Relaxed crystal structures

Pt7Au (Fm-3m), relaxed in r2SCAN:
{"group": "Fm-3m", "cell": {"a": 7.92}, "sites": [["Pt", "4a", 0, 0, 0], ["Pt", "24d", 0, 0.25, 0.25], ["Au", "4b", 0.5, 0.5, 0.5]]}
